Relaxed structures: CdI2 on BiTeBr

In the stack, the two sheets are strained by up to about 3% to share a cell.

The stack (Bi7Br7Cd7I14Te7), relaxed in r2SCAN+rVV10:
42
Lattice="11.2873 0 0 5.6436 9.7751 0 0 0 24.6386" pbc="T T F"
Te 2.418 0.466 6.994
Te 9.673 1.862 6.994
Te 5.643 3.258 6.994
Te 12.899 4.654 6.993
Te 8.869 6.052 6.993
Te 4.838 7.447 6.994
Te 12.095 8.844 6.993
Bi 0 0.001 8.748
Bi 6.449 5.584 8.75
Bi 7.255 1.397 8.751
Bi 3.227 2.793 8.751
Bi 10.482 4.188 8.753
Bi 13.705 6.984 8.753
Bi 9.674 8.378 8.751
Br 4.835 0.938 10.593
Br 12.081 2.331 10.58
Br 8.064 3.723 10.597
Br 4.036 5.116 10.592
Br 11.29 6.519 10.598
Br 7.265 7.918 10.563
Br 14.508 9.297 10.579
I 9.182 0.647 14.201
I 1.935 2.029 14.2
I 5.951 3.427 14.181
I 9.986 4.822 14.183
I 14.01 6.227 14.187
I 6.751 7.613 14.217
I 10.791 9.008 14.187
Cd 0.31 0.171 15.912
Cd 4.341 1.568 15.908
Cd 8.372 2.964 15.907
Cd 12.403 4.361 15.909
Cd 5.147 5.754 15.91
Cd 9.182 7.152 15.91
Cd 13.21 8.548 15.908
I 6.759 1.101 17.632
I 10.792 2.499 17.634
I 3.535 3.896 17.633
I 7.567 5.288 17.634
I 11.597 6.686 17.634
I 15.627 8.083 17.635
I 8.373 9.479 17.635
